Relaxed surfaces of Sc3SiN (Cmcm)

Miller indices refer to the conventional cell with roughly a = 3.4 Å, b = 11.1 Å, c = 8.6 Å. A slab's termination, or an adsorbate's site, needn't be the most stable one. Unless it was free, the lattice is the bulk crystal's, which may come from another functional.

A (130) slab (10 N, 30 Sc and 10 Si atoms, net moment 7.2 μB), relaxed in r2SCAN:
50
Lattice="7.5805 0 0 0 8.6458 0 0 0 26.1138" pbc="T T F"
Si 2.168 6.484 7.41
Sc 4.934 6.484 7.714
Sc 7.498 4.807 7.848
Sc 7.498 8.162 7.848
N 5.382 0.006 8.14
N 5.382 4.317 8.14
Sc 3.186 0.336 8.328
Sc 3.186 3.987 8.328
Si 1.048 2.161 8.433
Sc 5.846 2.161 8.498
Si 7.434 6.484 10.07
Sc 2.667 6.484 10.16
Sc 5.285 4.741 10.288
Sc 5.285 8.228 10.288
N 3.091 0.005 10.507
N 3.091 4.318 10.507
Sc 0.9 0.432 10.81
Sc 3.457 2.161 10.835
Sc 0.9 3.891 10.81
Si 6.208 2.161 11.267
Si 5.269 6.484 12.55
Sc 3.073 4.701 12.705
Sc 0.521 6.484 12.729
Sc 3.073 8.268 12.705
N 0.932 0 13.057
N 0.932 4.323 13.057
Sc 6.371 0.378 13.409
Sc 1.343 2.161 13.385
Sc 6.371 3.945 13.409
Si 4.175 2.161 13.564
Si 3.237 6.484 14.847
Sc 0.964 4.755 15.303
Sc 5.988 6.484 15.279
Sc 0.964 8.214 15.303
N 6.354 4.327 15.607
N 6.354 8.641 15.607
Sc 4.159 0.418 15.826
Sc 4.159 3.905 15.826
Si 2.011 2.161 16.043
Sc 6.778 2.161 15.954
Sc 3.599 6.484 17.616
Si 0.816 6.484 17.681
Sc 6.259 4.659 17.786
Sc 6.259 8.31 17.786
N 4.062 4.329 17.973
N 4.062 8.64 17.973
Sc 1.946 0.484 18.266
Sc 1.946 3.839 18.266
Sc 4.511 2.161 18.399
Si 7.277 2.161 18.704

A (011) slab (6 N, 18 Sc and 6 Si atoms, net moment 1.4 μB), relaxed in r2SCAN:
30
Lattice="3.3466 0 0 0 14.2762 0 0 0 24.5562" pbc="T T F"
Sc 0 13.366 7.535
Sc 1.673 10.751 7.706
Sc 0 3.064 8.352
Si 1.673 0.846 8.837
N 1.673 4.421 8.764
N 0 11.65 8.84
Si 1.673 8.156 8.913
Sc 0 5.912 9.166
Sc 1.673 12.55 10.078
Sc 0 9.914 10.26
Sc 1.673 3.632 10.858
Sc 0 1.023 11.091
Sc 1.673 7.646 11.675
Si 0 5.424 12.187
N 1.673 1.902 12.278
N 0 9.04 12.278
Si 0 12.656 12.369
Sc 1.673 10.434 12.882
Sc 0 2.781 13.465
Sc 1.673 0.172 13.698
Sc 0 8.166 14.296
Sc 1.673 5.53 14.478
Sc 0 12.168 15.39
Si 1.673 9.924 15.643
Si 1.673 2.959 15.719
N 0 6.431 15.716
N 1.673 13.66 15.792
Sc 0 0.741 16.205
Sc 1.673 7.329 16.851
Sc 0 4.714 17.021

A (110) slab (8 N, 24 Sc and 8 Si atoms, net moment 6.3 μB), relaxed in r2SCAN:
40
Lattice="5.9215 0 0 0 8.6458 0 0 0 26.9313" pbc="T T F"
Sc 0.849 4.661 7.626
Sc 0.849 8.307 7.626
Si 1.976 2.161 8.242
Sc 4.513 6.484 8.45
Sc 5.149 2.161 8.638
N 5.061 4.364 8.706
N 5.061 8.605 8.706
Si 1.894 6.484 9.304
Sc 3.164 0.302 9.88
Sc 3.164 4.021 9.88
Sc 0.003 4.762 10.691
Sc 0.003 8.207 10.691
Si 1.288 2.161 10.825
Sc 3.506 6.484 11.71
N 4.063 4.327 11.867
N 4.063 8.642 11.867
Sc 4.608 2.161 11.966
Si 0.887 6.484 12.74
Sc 2.195 0.416 13.025
Sc 2.195 3.907 13.025
Sc 4.92 4.739 13.906
Sc 4.92 8.23 13.906
Si 0.306 2.161 14.191
Sc 2.507 6.484 14.965
N 3.051 0.004 15.065
N 3.051 4.319 15.065
Sc 3.609 2.161 15.221
Si 5.827 6.484 16.107
Sc 1.19 0.439 16.241
Sc 1.19 3.884 16.241
Sc 3.951 4.625 17.051
Sc 3.951 8.343 17.051
Si 5.22 2.161 17.628
N 2.054 0.041 18.226
N 2.054 4.282 18.226
Sc 1.966 6.484 18.293
Sc 2.602 2.161 18.481
Si 5.139 6.484 18.69
Sc 0.345 0.338 19.305
Sc 0.345 3.984 19.305

A (131) slab (10 N, 30 Sc and 10 Si atoms, net moment 8.2 μB), relaxed in r2SCAN with the first 19 atoms held:
50
Lattice="7.5805 0 0 2.2161 9.0021 0 0 0 26.3972" pbc="T T F"
N 5.364 7.605 11.316
Sc 3.183 7.908 11.722
Sc 3.559 0.578 12.267
Sc 5.329 3.228 12.34
Si 6.344 0.514 12.486
N 3.148 2.755 12.52
Si 7.532 4.995 12.554
Sc 0.967 2.282 12.701
Sc 2.738 4.932 12.774
Sc 5.329 6.604 13.319
N 3.148 6.906 13.725
Sc 8.547 7.209 14.13
Sc 3.113 2.529 14.748
Sc 3.559 8.881 14.675
N 0.932 2.056 14.929
Si 6.344 8.818 14.895
Si 5.316 4.297 14.963
Sc 6.331 1.583 15.11
Sc 8.102 4.233 15.182
Sc 0.605 2.104 7.577
Sc 2.182 4.711 7.649
Si 3.28 2.108 7.686
Si 4.347 6.434 7.744
N 7.644 4.138 7.761
Sc 5.393 3.81 7.95
Sc 7.129 6.31 7.957
Sc 2.078 7.899 8.557
N 7.52 8.181 8.984
Sc 5.349 8.642 9.185
Sc 5.667 1.259 9.626
Sc 7.501 3.925 9.979
Si 0.852 1.179 10.131
N 5.336 3.453 10.115
Si 2.081 5.682 10.244
Sc 3.158 2.972 10.29
Sc 4.924 5.651 10.374
Sc 7.498 7.317 10.925
Sc 3.101 5.884 15.791
N 8.479 6.201 16.197
Sc 6.284 6.57 16.528
Sc 0.865 1.812 17.134
Sc 8.922 8.211 17.096
N 6.25 1.344 17.287
Sc 4.122 0.838 17.445
Si 4.063 8.13 17.369
Sc 5.748 3.465 17.475
Si 2.978 3.547 17.695
Sc 8.351 5.219 18.12
N 6.25 5.325 18.303
Sc 4.356 5.857 18.784
